Relaxed point defects in La2NHCl2 (Ibam)

Each is one defect in a periodic cell, named by the atoms that it adds and removes. Nearby atoms may have rearranged, and its site needn't be the most stable one. Unless it was free, the lattice is the bulk crystal's, which may come from another functional.

C in place of one N atom (CCl20H10La20N9, charge +1), loosely relaxed in r2SCAN:
60
Lattice="8.6869 -6.9929 2.9649 8.6869 6.9929 2.9649 -2.8956 -6.9929 8.8946" pbc="T T T"
H 1.429 0.157 1.618
Cl 7.07 -4.42 2.927
Cl 4.118 -2.516 2.921
La 7.545 5.696 2.918
La 7.029 -1.267 2.953
La 4.596 1.363 3.037
Cl 7.429 2.529 2.967
La 1.188 -1.517 3.2
C 9.006 -6.979 4.439
H 2.892 -0.035 4.426
N 5.792 0.003 4.438
H 8.695 -0.005 4.448
H 5.957 -6.981 4.451
N 11.617 -0.002 4.462
Cl -1.297 -4.41 5.832
La 1.673 -5.733 5.915
Cl 4.553 -4.461 5.918
Cl 7.442 -2.547 5.908
Cl 13.282 -2.509 5.947
La 4.55 -1.316 5.923
La 10.356 -1.282 5.939
La 7.087 1.254 5.929
La 12.902 1.267 5.925
La 7.519 -5.679 5.98
Cl 10.383 -4.406 5.97
Cl 1.619 -2.602 6.029
Cl 9.977 2.463 5.953
H 0.008 -6.967 7.415
N 2.93 -7.006 7.409
H 5.815 -6.968 7.423
N 5.807 -0.032 7.379
H 8.714 -0.019 7.429
N 11.643 -0.004 7.418
N 8.693 -7.033 7.468
La 1.703 -8.338 8.81
Cl 4.502 -9.535 8.894
La 4.141 -5.7 8.901
La 9.969 -5.721 8.926
Cl 1.209 -4.485 8.946
Cl 7.093 -4.457 8.866
Cl 12.898 -4.439 8.901
Cl 4.192 -2.563 8.905
Cl 15.785 -2.556 8.876
Cl 10.006 -2.54 8.892
La 7.081 -1.298 8.866
La 12.92 -1.272 8.878
La 7.386 -8.243 8.951
H 11.596 -7.024 10.349
N 5.804 0.032 10.306
N 2.789 -6.983 10.371
H 5.751 -6.97 10.379
N 8.695 -6.988 10.403
La 6.994 -12.48 11.6
La 13.185 -5.738 11.782
Cl 7.477 -2.59 11.827
Cl 7.052 -9.456 11.851
La 9.972 -8.275 11.879
La 7.445 -5.707 11.881
Cl 10.328 -4.475 11.855
H 11.625 -7.003 13.329

C in place of one N atom (CCl20H10La20N9, charge +3), loosely relaxed in r2SCAN:
60
Lattice="8.6869 -6.9929 2.9649 8.6869 6.9929 2.9649 -2.8956 -6.9929 8.8946" pbc="T T T"
H 2.843 0.068 1.418
La 1.299 -1.35 2.908
La 7.06 5.257 2.948
Cl 7.134 -4.356 3
Cl 4.134 -2.52 2.978
La 7.055 -1.27 2.998
La 4.503 1.208 3.011
Cl 7.366 2.373 3.001
C 8.699 -6.999 3.638
H 2.861 -0.025 4.413
N 11.614 0.025 4.414
H 8.672 0.008 4.472
N 5.766 -0.026 4.556
Cl 10.216 -4.447 5.817
Cl 1.598 -2.493 5.804
La 1.675 -5.687 5.91
La 7.38 -5.635 5.867
La 10.314 -1.232 5.921
La 12.855 1.306 5.913
Cl 9.943 2.526 5.907
Cl -1.322 -4.44 6.002
Cl 4.532 -4.426 5.96
Cl 13.019 -2.671 5.989
La 4.509 -1.29 5.998
La 7.062 1.24 6.009
Cl 7.391 -2.479 6.056
N 8.681 -6.986 7.157
H 5.814 -6.975 7.325
N 2.885 -7.004 7.417
H -0.046 -6.906 7.434
H 14.531 -0.08 7.359
N 11.604 0.021 7.4
H 8.666 -0.013 7.493
N 5.798 -0.002 7.682
La 7.423 -8.237 8.802
La 9.961 -5.7 8.812
Cl 7.093 -4.5 8.769
Cl 15.781 -2.569 8.812
Cl 4.533 -9.516 8.911
La 1.632 -8.296 8.899
La 4.172 -5.758 8.899
Cl 1.469 -4.319 8.861
Cl 9.961 -2.56 8.854
La 7.13 -1.356 8.937
La 12.814 -1.299 8.901
Cl 12.879 -4.51 9.038
Cl 4.287 -2.53 8.993
H 5.801 -6.998 10.343
N 8.71 -6.967 10.264
N 2.868 -7.017 10.406
H 11.628 -6.966 10.406
N 5.792 -0.002 11.245
La 7.419 -12.248 11.849
Cl 7.114 -9.366 11.816
La 9.969 -8.2 11.804
La 7.427 -5.721 11.822
Cl 10.346 -4.469 11.835
Cl 7.356 -2.637 11.816
La 13.162 -5.632 11.904
H 11.642 -7.057 13.368

C in place of one N atom (CCl20H10La20N9, atomic moments summing to 0.3 μB), loosely relaxed in r2SCAN:
60
Lattice="8.6869 -6.9929 2.9649 8.6869 6.9929 2.9649 -2.8956 -6.9929 8.8946" pbc="T T T"
Cl 7.082 -4.423 2.91
La 7.067 -1.295 2.944
Cl 4.184 -2.568 2.954
La 4.553 1.285 2.971
Cl 7.438 2.521 2.953
La 7.523 5.715 2.955
La 1.278 -1.439 3.065
C 8.822 -6.957 4.426
H 2.906 -0.038 4.438
N 5.807 -0.022 4.429
H 8.713 -0.019 4.437
N 11.629 -0.006 4.447
H 5.854 -6.987 4.467
H 9.58 -6.38 4.996
La 1.672 -5.736 5.912
Cl 4.534 -4.459 5.933
Cl -1.256 -4.44 5.861
Cl 7.432 -2.563 5.914
Cl 13.272 -2.532 5.928
La 4.555 -1.303 5.914
La 10.354 -1.274 5.925
La 7.078 1.262 5.901
La 12.902 1.264 5.924
Cl 9.993 2.492 5.933
La 7.411 -5.693 5.981
Cl 10.372 -4.36 6.002
Cl 1.64 -2.584 5.961
N 2.925 -7.004 7.405
H 5.813 -6.993 7.416
N 8.71 -7.015 7.429
N 5.82 -0.02 7.377
H 8.718 -0.022 7.401
N 11.634 -0.013 7.409
Cl 4.543 -9.547 8.878
La 1.661 -8.305 8.862
La 7.446 -8.278 8.906
La 4.167 -5.725 8.905
La 9.981 -5.725 8.894
Cl 7.099 -4.461 8.889
Cl 12.891 -4.459 8.884
Cl 1.315 -4.446 8.89
Cl 15.786 -2.566 8.879
Cl 4.218 -2.549 8.899
Cl 9.993 -2.544 8.905
La 7.087 -1.3 8.857
La 12.878 -1.303 8.895
N 5.839 0.004 10.319
H 8.721 0.002 10.338
N 2.897 -7.009 10.366
H 5.811 -7.002 10.369
N 8.719 -7.002 10.381
H 11.613 -7.015 10.359
La 7.109 -12.611 11.677
Cl 7.102 -9.517 11.845
La 13.238 -5.723 11.815
Cl 7.452 -2.605 11.839
La 9.988 -8.28 11.862
La 7.455 -5.728 11.858
Cl 10.337 -4.473 11.851
H 11.633 -6.998 13.328

C in place of one N atom (CCl20H10La20N9, charge +2, atomic moments summing to 0.5 μB), loosely relaxed in r2SCAN:
60
Lattice="8.6869 -6.9929 2.9649 8.6869 6.9929 2.9649 -2.8956 -6.9929 8.8946" pbc="T T T"
H 2.907 0.059 1.429
La 1.287 -1.307 2.813
Cl 7.076 -4.35 2.967
Cl 4.129 -2.513 2.977
La 7.058 -1.275 3.009
La 4.527 1.22 3.016
Cl 7.383 2.402 3.001
La 7.091 5.325 2.955
C 8.686 -6.994 3.667
H 2.873 -0.015 4.406
N 11.593 0.02 4.409
H 8.674 0.011 4.476
N 5.776 -0.023 4.564
La 7.39 -5.693 5.76
Cl 10.233 -4.46 5.811
Cl 1.609 -2.5 5.837
La 1.67 -5.685 5.92
La 10.296 -1.233 5.925
La 12.825 1.308 5.913
Cl 9.934 2.538 5.913
Cl -1.31 -4.448 5.999
Cl 4.53 -4.428 5.958
Cl 13.019 -2.653 5.982
Cl 7.394 -2.502 6.035
La 4.521 -1.285 6.02
La 7.048 1.242 6.037
N 8.684 -6.985 7.157
H 5.806 -6.981 7.315
N 2.9 -7.001 7.415
H 0.01 -6.922 7.442
H 14.461 -0.072 7.353
N 11.584 0.017 7.403
H 8.667 -0.01 7.508
N 5.794 -0.003 7.686
La 7.439 -8.237 8.78
La 9.952 -5.701 8.788
Cl 7.084 -4.475 8.807
Cl 15.769 -2.561 8.813
Cl 4.546 -9.53 8.904
La 1.662 -8.298 8.901
La 4.188 -5.758 8.897
Cl 1.467 -4.336 8.88
Cl 9.955 -2.558 8.856
La 12.817 -1.303 8.895
Cl 12.87 -4.505 9.018
Cl 4.268 -2.514 8.996
La 7.112 -1.307 9.037
H 5.807 -6.999 10.342
N 8.705 -6.964 10.258
N 2.892 -7.015 10.412
H 11.617 -6.973 10.42
N 5.805 -0.01 11.184
La 7.39 -12.319 11.839
Cl 7.1 -9.394 11.815
La 9.951 -8.209 11.795
La 7.425 -5.715 11.81
Cl 10.355 -4.475 11.842
Cl 7.417 -2.643 11.829
La 13.171 -5.67 11.978
H 11.595 -7.047 13.364

C in place of one N atom (CCl56H28La56N27, charge -1), relaxed in r2SCAN:
168
Lattice="0 -13.9858 -5.9297 14.4782 6.9929 -2.9649 11.5826 0 11.8594" pbc="T T T"
H 11.547 -6.991 -7.413
C 14.478 -6.993 -7.412
Cl 4.208 -11.424 -5.924
Cl 7.083 -9.533 -5.929
La 9.961 -8.273 -5.935
La 13.225 -5.699 -5.936
Cl 10.271 -4.425 -5.933
Cl 16.117 -4.388 -5.886
Cl 13.192 -2.519 -5.928
H 5.796 -6.991 -4.447
N 8.691 -6.99 -4.448
H 11.571 -6.999 -4.433
N 14.48 -6.991 -4.4
H 17.39 -6.985 -4.43
N 11.576 -0.001 -4.449
H 14.48 0 -4.447
La 4.52 -12.706 -2.967
Cl 7.404 -11.443 -2.966
Cl 4.529 -9.525 -2.962
Cl 10.292 -9.546 -2.966
La 1.635 -8.274 -2.963
La 7.435 -8.274 -2.969
La 13.225 -8.27 -2.969
La 4.161 -5.714 -2.963
La 9.959 -5.711 -2.969
La 15.734 -5.71 -2.97
Cl 7.079 -4.448 -2.964
Cl 18.67 -4.434 -2.959
Cl 9.966 -2.542 -2.965
La 7.045 -1.282 -2.961
La 12.843 -1.277 -2.964
La 10.316 1.279 -2.965
La 16.113 1.28 -2.964
Cl 13.191 2.518 -2.967
La 13.222 5.701 -2.957
Cl 12.865 -4.423 -2.921
Cl 15.762 -2.526 -2.942
N 2.9 -6.993 -1.48
H 5.798 -6.992 -1.483
N 8.693 -6.992 -1.484
H 11.579 -6.988 -1.476
N 14.481 -6.99 -1.459
H 17.38 -6.993 -1.473
N 20.27 -6.993 -1.483
N 5.788 -0.004 -1.481
H 8.683 -0.005 -1.486
N 11.578 -0.003 -1.484
H 14.477 -0.001 -1.48
N 17.381 0.001 -1.479
La 7.052 -12.706 -0.003
Cl 9.968 -11.438 -0.014
Cl 7.08 -9.533 -0.004
Cl 12.865 -9.536 0
La 4.161 -8.272 0.001
La 9.954 -8.276 -0.004
La 15.74 -8.273 0.002
La 7.432 -5.711 -0.004
La 13.22 -5.712 0.002
La 19.011 -5.709 0
Cl 4.527 -4.462 0
Cl 10.298 -4.443 0.002
Cl 16.091 -4.437 0.017
Cl 21.871 -4.435 -0.007
Cl 1.637 -2.605 -0.039
Cl 7.406 -2.548 0
Cl 13.195 -2.537 0.013
Cl 18.984 -2.54 0.004
La 4.517 -1.284 0.006
La 10.319 -1.28 -0.001
La 16.112 -1.276 0.002
La 7.047 1.277 0.002
La 12.843 1.283 0
La 18.639 1.28 0.002
Cl 9.953 2.531 -0.002
Cl 15.764 2.52 0.004
Cl 12.84 4.392 0.039
La 15.733 5.701 -0.007
H 5.796 -6.995 1.484
N 8.69 -6.992 1.479
H 11.583 -6.992 1.484
N 14.48 -6.992 1.494
H 17.377 -6.989 1.486
N 20.27 -6.99 1.481
H 23.15 -6.985 1.466
H 2.931 -0.001 1.485
N 5.796 -0.004 1.484
H 8.686 -0.004 1.482
N 11.58 0 1.479
H 14.48 0.001 1.486
N 17.376 0 1.486
H 20.27 0.001 1.48
Cl 13.198 -11.425 2.928
Cl 10.302 -9.524 2.945
Cl 24.423 -4.39 2.922
La 10.327 -12.708 2.97
Cl 16.095 -9.537 2.971
La 7.428 -8.275 2.96
La 13.222 -8.277 2.967
La 19.013 -8.27 2.966
La 9.951 -5.714 2.962
La 15.741 -5.711 2.968
La 21.542 -5.708 2.967
Cl 7.086 -4.454 2.963
Cl 12.867 -4.448 2.968
Cl 18.654 -4.443 2.966
Cl 4.209 -2.568 2.964
Cl 9.974 -2.55 2.958
Cl 15.763 -2.544 2.969
Cl 21.534 -2.53 2.963
La 7.049 -1.283 2.965
La 12.845 -1.279 2.961
La 18.632 -1.281 2.968
La 10.321 1.28 2.963
La 16.11 1.283 2.967
La 21.904 1.278 2.962
Cl 13.198 2.53 2.978
Cl 18.989 2.539 2.968
Cl 16.094 4.427 3.008
La 19.004 5.713 2.964
N 8.686 -6.995 4.443
H 11.583 -6.993 4.444
N 20.267 -6.989 4.446
N 5.792 -0.002 4.448
H 8.685 -0.002 4.443
N 11.581 -0.005 4.437
H 14.48 -0.004 4.446
N 17.371 0.001 4.449
H 20.266 0.001 4.449
N 23.161 0.002 4.444
N 14.483 -6.991 4.451
H 17.376 -6.99 4.45
La 12.838 -12.696 5.936
Cl 12.869 -9.513 5.93
La 9.949 -8.276 5.927
La 15.746 -8.273 5.931
La 13.218 -5.716 5.932
La 19.015 -5.711 5.928
Cl 10.298 -4.459 5.913
Cl 16.09 -4.447 5.931
Cl 7.4 -2.554 5.927
Cl 13.194 -2.555 5.916
Cl 18.975 -2.539 5.929
La 10.321 -1.283 5.928
La 16.106 -1.281 5.932
La 21.9 -1.281 5.928
La 12.841 1.278 5.929
La 18.63 1.28 5.933
La 24.426 1.277 5.929
Cl 15.762 2.539 5.943
Cl 21.546 2.538 5.928
Cl 18.661 4.443 5.934
La 21.536 5.714 5.931
H 11.581 -6.993 7.41
N 14.485 -6.994 7.414
H 8.681 -0.003 7.404
N 11.58 -0.004 7.39
H 14.479 -0.004 7.407
N 17.37 -0.003 7.413
H 20.266 -0.001 7.411
Cl 12.865 -4.466 8.877
Cl 9.966 -2.571 8.851
Cl 15.771 -2.559 8.89
La 12.833 -1.284 8.9
La 16.104 1.279 8.899
Cl 18.977 2.538 8.895
Cl 21.851 4.428 8.896
N 11.581 -0.003 10.331
H 14.491 -0.013 10.363

Ba in place of one La atom (BaCl20H10La19N10, charge +1), loosely relaxed in r2SCAN:
60
Lattice="8.6869 -6.9929 2.9649 8.6869 6.9929 2.9649 -2.8956 -6.9929 8.8946" pbc="T T T"
H 3.012 -0.01 1.518
Cl 7.076 -4.451 2.903
Cl 7.459 2.576 2.946
Cl 4.236 -2.539 2.974
La 1.281 -1.268 2.951
La 7.11 -1.249 2.971
La 4.558 1.299 2.95
La 7.369 5.665 3.057
H 2.931 0.036 4.418
N 5.82 0.039 4.428
N 11.648 0.034 4.446
N 8.585 -7.115 4.496
H 8.711 0.05 4.461
La 1.747 -5.622 5.844
Cl 7.414 -2.572 5.832
La 4.504 -1.262 5.845
La 7.42 -5.766 5.916
Cl -1.198 -4.489 5.928
Cl 4.523 -4.444 5.901
Cl 1.639 -2.513 5.906
La 10.369 -1.235 5.911
La 7.086 1.309 5.907
La 12.914 1.311 5.905
Cl 10.005 2.574 5.889
Cl 10.313 -4.391 6.04
Cl 13.204 -2.544 5.959
N 2.804 -6.987 7.41
H 5.764 -7 7.4
N 8.712 -6.987 7.422
N 5.819 -0.035 7.364
H 8.704 -0.014 7.405
N 11.622 0.036 7.405
H 14.446 -0.022 7.425
La 7.026 -1.488 8.633
Cl 4.208 -2.554 8.796
Cl 4.573 -9.543 8.903
La 7.469 -8.252 8.893
La 4.165 -5.701 8.877
La 9.983 -5.689 8.882
Cl 7.068 -4.501 8.851
Cl 1.39 -4.369 8.875
Cl 12.868 -4.448 8.93
Cl 15.737 -2.578 8.925
Cl 9.923 -2.479 8.93
La 12.83 -1.283 8.903
La 1.755 -8.36 8.991
N 5.926 -0.166 10.278
N 2.954 -6.985 10.374
H 5.82 -6.95 10.355
N 8.741 -6.96 10.374
H 11.647 -6.985 10.368
H 6.597 -0.588 10.929
La 10.014 -8.227 11.842
La 13.311 -5.76 11.832
La 7.489 -5.685 11.849
Cl 7.557 -2.51 11.794
Cl 7.099 -9.322 11.868
Cl 10.418 -4.484 11.861
Ba 7.16 -12.367 11.986
H 11.679 -7.01 13.343

Ba in place of one La atom (BaCl20H10La19N10, charge +3), loosely relaxed in r2SCAN:
60
Lattice="8.6869 -6.9929 2.9649 8.6869 6.9929 2.9649 -2.8956 -6.9929 8.8946" pbc="T T T"
H 3.04 -0.047 1.568
Cl 7.506 2.625 2.916
Cl 7.12 -4.567 3.048
Cl 4.407 -2.601 2.959
La 1.602 -1.532 2.96
La 7.15 -1.199 2.956
La 4.622 1.363 2.976
N 11.646 0.009 4.34
H 2.912 0.028 4.417
N 5.833 0.068 4.449
H 8.737 0.064 4.431
H 5.753 -6.958 4.503
N 8.464 -7.236 5.218
La 1.719 -5.645 5.819
Cl 1.609 -2.456 5.785
La 7.166 -5.427 5.934
Cl 4.418 -4.367 5.879
Cl 7.404 -2.451 5.859
Cl 13.244 -2.513 5.942
La 4.53 -1.207 5.892
La 10.359 -1.245 5.859
La 7.117 1.304 5.941
La 12.896 1.259 5.854
Cl 10.043 2.512 5.852
Cl -1.196 -4.508 5.981
Cl 10.241 -4.404 6.093
La 16.058 -1.319 6.255
N 8.481 -7.23 6.675
H 5.722 -6.92 7.347
N 2.798 -6.982 7.397
H 8.706 -0.023 7.423
N 11.608 0.012 7.361
N 5.828 -0.01 7.458
La 7.44 -8.247 8.666
La 6.998 -1.465 8.717
Cl 7.133 -4.522 8.768
Cl 1.404 -4.334 8.821
Cl 4.221 -2.52 8.8
La 4.152 -5.66 8.866
La 10.082 -5.6 8.892
Cl 15.613 -2.712 8.919
La 12.787 -1.309 8.889
Cl 4.591 -9.56 8.953
La 1.809 -8.357 8.98
Cl 12.824 -4.477 8.973
Cl 9.895 -2.477 8.958
N 8.766 -6.945 10.134
H 5.842 -6.94 10.249
H 11.636 -6.953 10.346
N 2.966 -6.945 10.379
N 5.902 -0.177 10.497
H 6.647 -0.634 11.028
La 10.018 -8.241 11.749
Cl 7.112 -9.298 11.772
La 7.467 -5.738 11.754
Cl 10.395 -4.515 11.793
La 13.309 -5.761 11.929
Cl 7.56 -2.483 11.925
Ba 7.212 -12.301 12.063
H 11.697 -7.039 13.407

Ba in place of one La atom (BaCl20H10La19N10, atomic moments summing to 0.3 μB), relaxed in r2SCAN:
60
Lattice="8.6869 -6.9929 2.9649 8.6869 6.9929 2.9649 -2.8956 -6.9929 8.8946" pbc="T T T"
H 2.995 -0.019 1.558
Cl 7.06 -4.449 2.912
La 1.278 -1.277 2.948
La 7.086 -1.264 2.936
Cl 4.217 -2.541 2.964
La 4.563 1.294 2.957
Cl 7.437 2.567 2.954
La 7.373 5.666 3.054
H 2.934 0.015 4.441
N 5.82 0.009 4.424
H 8.714 0.038 4.447
N 11.644 0.035 4.446
N 8.592 -7.107 4.501
La 1.675 -5.687 5.898
La 7.44 -5.744 5.911
Cl -1.256 -4.445 5.88
Cl 4.539 -4.44 5.906
Cl 7.438 -2.558 5.859
Cl 1.635 -2.532 5.919
La 4.537 -1.278 5.879
La 10.368 -1.249 5.907
La 7.09 1.296 5.889
La 12.884 1.313 5.937
Cl 9.992 2.559 5.907
Cl 10.328 -4.408 6.017
Cl 13.207 -2.542 5.957
N 2.901 -6.98 7.407
H 5.808 -6.997 7.401
N 8.716 -6.99 7.422
N 5.84 -0.017 7.371
H 8.715 -0.012 7.364
N 11.605 0.014 7.407
H 14.46 -0.017 7.415
La 7.107 -1.413 8.692
Cl 4.225 -2.549 8.813
Cl 4.551 -9.54 8.89
La 1.674 -8.283 8.916
La 7.463 -8.249 8.89
La 4.189 -5.699 8.872
La 9.995 -5.702 8.876
Cl 7.105 -4.465 8.866
Cl 12.89 -4.462 8.926
Cl 1.431 -4.346 8.902
Cl 15.743 -2.579 8.914
Cl 9.997 -2.537 8.892
La 12.849 -1.277 8.908
N 5.843 -0.155 10.294
N 2.936 -6.973 10.366
H 5.822 -6.955 10.354
N 8.743 -6.963 10.373
H 11.646 -6.983 10.368
H 6.586 -0.535 10.902
La 10.017 -8.226 11.847
La 13.297 -5.755 11.834
Cl 7.477 -2.562 11.84
Ba 7.201 -12.376 11.938
Cl 7.1 -9.334 11.854
La 7.466 -5.706 11.851
Cl 10.38 -4.46 11.853
H 11.649 -6.997 13.351

Ba in place of one La atom (BaCl20H10La19N10, charge +2, atomic moments summing to 0.6 μB), loosely relaxed in r2SCAN:
60
Lattice="8.6869 -6.9929 2.9649 8.6869 6.9929 2.9649 -2.8956 -6.9929 8.8946" pbc="T T T"
H 2.946 -0.036 1.571
Cl 7.051 -4.465 2.85
La 1.247 -1.295 2.903
La 7.055 -1.251 3.043
La 4.502 1.262 3.042
La 7.304 5.604 3.021
Cl 4.206 -2.506 3.096
Cl 7.399 2.497 3.078
N 8.525 -7.152 4.356
H 2.931 -0.029 4.511
H 8.662 0.021 4.527
N 11.609 -0.001 4.456
N 5.794 -0.005 4.683
Cl -1.293 -4.332 5.799
La 7.414 -5.782 5.853
La 1.65 -5.684 5.937
Cl 10.28 -4.498 5.911
Cl 1.662 -2.524 5.937
La 10.361 -1.293 5.925
Cl 9.965 2.58 5.868
Cl 4.532 -4.45 5.958
Cl 7.386 -2.563 5.967
Cl 13.175 -2.586 6.006
La 4.483 -1.33 6.004
La 7.128 1.314 6
La 12.831 1.304 5.953
H 5.795 -6.998 7.409
N 8.691 -7.035 7.359
H 8.683 -0.067 7.4
N 11.573 0.02 7.43
H 14.435 -0.034 7.379
N 2.886 -6.961 7.453
N 5.802 0.022 7.984
La 9.952 -5.77 8.84
Cl 15.705 -2.567 8.822
La 7.379 -1.654 8.808
Cl 4.464 -9.425 8.927
La 7.419 -8.259 8.884
La 1.616 -8.2 8.942
La 4.172 -5.707 8.936
Cl 7.117 -4.57 8.877
Cl 1.378 -4.396 8.943
Cl 4.29 -2.581 8.933
Cl 10.122 -2.645 8.881
La 12.848 -1.24 8.922
Cl 12.909 -4.489 8.992
N 5.842 0.049 9.324
H 8.75 -0.133 10.182
H 5.776 -6.989 10.408
N 8.718 -7.002 10.373
H 11.604 -6.929 10.414
N 2.897 -6.974 10.479
Ba 7.168 -12.561 11.715
Cl 7.32 -2.434 11.682
La 12.892 -5.344 11.809
Cl 7.051 -9.422 11.862
La 9.971 -8.274 11.863
La 7.419 -5.758 11.861
Cl 10.14 -4.331 11.913
H 11.634 -6.933 13.303

Ba in place of one La atom (BaCl56H28La55N28, charge -1), relaxed in r2SCAN:
168
Lattice="0 -13.9858 -5.9297 14.4782 6.9929 -2.9649 11.5826 0 11.8594" pbc="T T T"
H 11.532 -6.992 -7.407
N 14.367 -7.094 -7.309
Cl 4.313 -11.368 -5.926
Cl 7.109 -9.515 -5.927
La 9.947 -8.275 -5.934
La 13.207 -5.744 -5.939
Cl 10.282 -4.433 -5.927
Cl 13.196 -2.53 -5.929
Cl 16.095 -4.421 -5.848
H 5.8 -6.98 -4.442
N 8.69 -6.985 -4.445
H 11.573 -7.001 -4.433
N 14.472 -6.998 -4.4
H 17.381 -6.991 -4.421
N 11.578 0.002 -4.45
H 14.48 0.01 -4.444
La 4.53 -12.712 -2.957
Cl 7.402 -11.436 -2.964
Cl 4.51 -9.519 -2.957
Cl 10.29 -9.541 -2.969
La 1.638 -8.252 -2.959
La 7.432 -8.271 -2.967
La 13.214 -8.278 -2.953
La 4.166 -5.695 -2.959
La 9.957 -5.712 -2.965
La 15.733 -5.714 -2.961
Cl 7.089 -4.448 -2.96
Cl 18.664 -4.437 -2.959
Cl 9.973 -2.545 -2.966
La 7.052 -1.286 -2.963
La 12.845 -1.277 -2.968
La 10.318 1.282 -2.966
La 16.113 1.294 -2.96
Cl 13.193 2.539 -2.965
La 13.215 5.718 -2.964
Cl 12.863 -4.432 -2.94
Cl 15.763 -2.524 -2.944
N 2.898 -6.978 -1.476
H 5.795 -6.986 -1.48
N 8.691 -6.995 -1.482
H 11.578 -6.99 -1.476
N 14.476 -6.992 -1.461
H 17.372 -6.995 -1.473
N 20.263 -6.996 -1.483
N 5.804 -0.004 -1.482
H 8.692 -0.008 -1.491
N 11.581 -0.002 -1.488
H 14.477 0.007 -1.482
N 17.376 0.01 -1.48
La 7.052 -12.71 0.001
Cl 9.962 -11.434 -0.025
Cl 7.072 -9.532 -0.004
Cl 12.861 -9.529 -0.005
La 4.156 -8.265 0.001
La 9.95 -8.28 -0.001
La 15.735 -8.273 0.006
La 7.431 -5.713 -0.002
La 13.214 -5.71 0.001
La 19.005 -5.711 -0.002
Cl 4.518 -4.448 0.006
Cl 10.297 -4.446 -0.001
Cl 16.086 -4.438 0.007
Cl 21.856 -4.435 -0.007
Cl 7.406 -2.551 0
Cl 1.626 -2.547 0.003
Cl 13.195 -2.541 0
Cl 18.977 -2.536 0
La 4.524 -1.278 0.001
La 10.322 -1.283 -0.005
La 16.111 -1.275 -0.002
La 7.061 1.277 0
La 12.84 1.283 -0.001
La 18.635 1.286 0.006
Cl 9.956 2.53 -0.005
Cl 15.757 2.537 0.005
La 15.71 5.706 -0.002
Cl 12.824 4.393 0.066
H 5.791 -6.991 1.484
N 8.687 -6.995 1.479
H 11.58 -6.991 1.482
N 14.476 -6.986 1.489
H 17.37 -6.988 1.484
N 20.254 -6.995 1.48
H 23.113 -6.997 1.47
N 5.804 -0.004 1.484
H 8.691 -0.009 1.482
N 11.581 -0.003 1.472
H 14.476 0.001 1.48
N 17.369 0.003 1.485
H 20.265 0.002 1.479
H 2.98 -0.05 1.584
Cl 13.197 -11.424 2.887
Cl 9.969 -2.555 2.948
La 10.309 -12.741 2.972
Cl 10.299 -9.529 2.965
Cl 16.088 -9.527 2.966
La 7.424 -8.276 2.959
La 13.22 -8.262 2.965
La 19.004 -8.271 2.968
La 9.947 -5.715 2.963
La 15.742 -5.699 2.961
La 21.528 -5.709 2.959
Cl 7.083 -4.456 2.96
Cl 12.862 -4.447 2.956
Cl 18.651 -4.44 2.961
Cl 24.374 -4.425 2.965
Cl 4.204 -2.574 2.981
Cl 15.76 -2.544 2.961
Cl 21.524 -2.525 2.962
La 7.05 -1.288 2.964
La 12.841 -1.284 2.957
La 18.628 -1.28 2.967
La 10.32 1.278 2.96
La 16.105 1.283 2.969
La 21.895 1.279 2.961
Cl 13.195 2.531 2.98
Cl 18.981 2.536 2.974
Cl 16.088 4.434 2.988
La 19.002 5.707 2.965
N 8.678 -6.996 4.444
H 11.577 -6.979 4.434
N 14.488 -6.971 4.446
H 17.377 -6.98 4.448
N 20.261 -6.986 4.446
H 8.681 -0.003 4.439
N 11.576 -0.011 4.424
H 14.477 -0.01 4.44
N 17.366 -0.002 4.448
H 20.262 -0.001 4.448
N 23.156 0.004 4.444
N 5.793 -0.006 4.451
Ba 12.951 -12.523 5.93
Cl 12.861 -9.388 5.936
La 9.938 -8.273 5.929
La 15.758 -8.24 5.932
La 13.214 -5.71 5.929
La 19.018 -5.703 5.93
Cl 10.295 -4.464 5.9
Cl 16.099 -4.444 5.924
Cl 7.39 -2.561 5.924
Cl 13.193 -2.565 5.907
Cl 18.984 -2.542 5.927
La 10.315 -1.291 5.918
La 16.104 -1.286 5.932
La 21.901 -1.281 5.929
La 12.835 1.271 5.924
La 18.628 1.279 5.93
La 24.421 1.285 5.927
Cl 15.764 2.544 5.934
Cl 21.525 2.529 5.93
Cl 18.649 4.444 5.932
La 21.522 5.704 5.93
H 11.574 -6.973 7.424
N 14.492 -6.968 7.419
H 8.67 -0.014 7.397
N 11.573 -0.011 7.365
H 14.482 -0.003 7.387
N 17.375 -0.008 7.41
H 20.267 -0.003 7.412
Cl 9.924 -2.606 8.825
Cl 12.862 -4.453 8.895
Cl 15.788 -2.571 8.884
La 12.813 -1.289 8.897
La 16.11 1.271 8.889
Cl 18.98 2.543 8.892
Cl 21.857 4.433 8.894
N 11.471 -0.103 10.273
H 14.563 -0.052 10.278
